Relaxed structures from a DFT study of a free-standing (01-12) film of 8 cation layers cut from α (corundum, R-3c) Ga2O3; indexed on a 5.0 × 5.0 × 13.4 Å cell, with 1 HF taken up on each face per 27 Å² cell

They can include metastable forms, forms that only their symmetry keeps from distorting, and reference structures, such as a clean host or a free molecule. Many lattices were held, and may come from another functional. Learned potentials proposed many of the starting structures, and made any amorphous part.

A film (2 F, 16 Ga, 2 H and 24 O atoms), relaxed in r2SCAN+rVV10:
44
Lattice="4.9907 0 0 0 5.3259 0 0 0 29.8" pbc="T T F"
F 1.042 2.444 7.022
H 2.673 2.792 7.62
O 3.297 3.197 8.272
O 4.222 0.506 8.405
Ga 0.044 2.27 8.529
Ga 2.606 5.023 8.829
O 1.556 1.176 9.422
O 1.041 3.844 9.378
Ga 2.511 2.626 10.25
Ga 0.032 5.32 10.165
O 4.256 1.92 10.556
O 3.289 4.509 10.592
O 0.761 0.134 11.957
O 1.735 2.797 11.99
Ga 4.981 2.039 12.311
Ga 2.488 4.695 12.337
O 3.473 0.843 13.086
O 4.003 3.505 13.104
Ga 4.982 4.983 13.848
Ga 2.488 2.311 13.854
O 0.751 1.547 14.182
O 1.729 4.218 14.183
O 3.246 2.472 15.617
O 4.223 5.143 15.619
Ga 2.485 4.379 15.947
Ga 4.982 1.706 15.954
O 1.501 0.521 16.715
O 0.972 3.185 16.697
Ga 2.487 1.995 17.463
Ga 4.984 4.651 17.489
O 4.214 1.229 17.843
O 3.241 3.893 17.811
O 1.689 2.18 19.209
O 0.722 4.77 19.244
Ga 4.948 1.368 19.636
Ga 2.468 4.063 19.551
O 3.423 0.187 20.379
O 3.938 2.845 20.42
Ga 2.374 1.667 20.972
Ga 4.937 4.419 21.27
O 0.758 0.858 21.395
O 1.683 3.494 21.528
H 2.308 3.897 22.18
F 3.94 4.237 22.778

A film (2 F, 16 Ga, 2 H and 24 O atoms), relaxed in r2SCAN+rVV10:
44
Lattice="4.9907 0 0 0 5.3259 0 0 0 29.9" pbc="T T F"
F 1.049 2.474 7.012
H 2.679 2.821 7.608
O 3.303 3.226 8.259
O 4.227 0.536 8.392
Ga 0.049 2.301 8.517
Ga 2.612 5.053 8.816
O 1.562 1.207 9.41
O 1.048 3.875 9.367
Ga 0.037 0.027 10.153
Ga 2.519 2.656 10.237
O 4.265 1.95 10.545
O 3.298 4.539 10.579
O 0.772 0.165 11.945
O 1.746 2.828 11.978
Ga 0.003 2.072 12.3
Ga 2.499 4.724 12.326
O 3.485 0.873 13.073
O 4.014 3.537 13.094
Ga 2.502 2.339 13.844
Ga 0.005 5.017 13.834
O 0.761 1.579 14.168
O 1.739 4.247 14.175
O 3.255 2.496 15.608
O 4.232 5.18 15.608
Ga 0.002 1.748 15.937
Ga 2.496 4.396 15.941
O 1.512 0.552 16.699
O 0.984 3.211 16.69
Ga 2.487 2.01 17.486
Ga 4.99 4.695 17.451
O 3.261 3.915 17.786
O 4.232 1.268 17.856
O 0.764 4.776 19.177
O 1.732 2.204 19.254
Ga 2.492 4.039 19.532
Ga 4.956 1.508 19.634
O 3.386 0.183 20.369
O 3.935 2.943 20.432
Ga 4.977 4.481 20.943
Ga 2.387 1.611 21.25
O 0.664 0.871 21.333
O 1.549 3.523 21.545
H 1.924 3.876 22.365
F 3.069 1.589 22.888
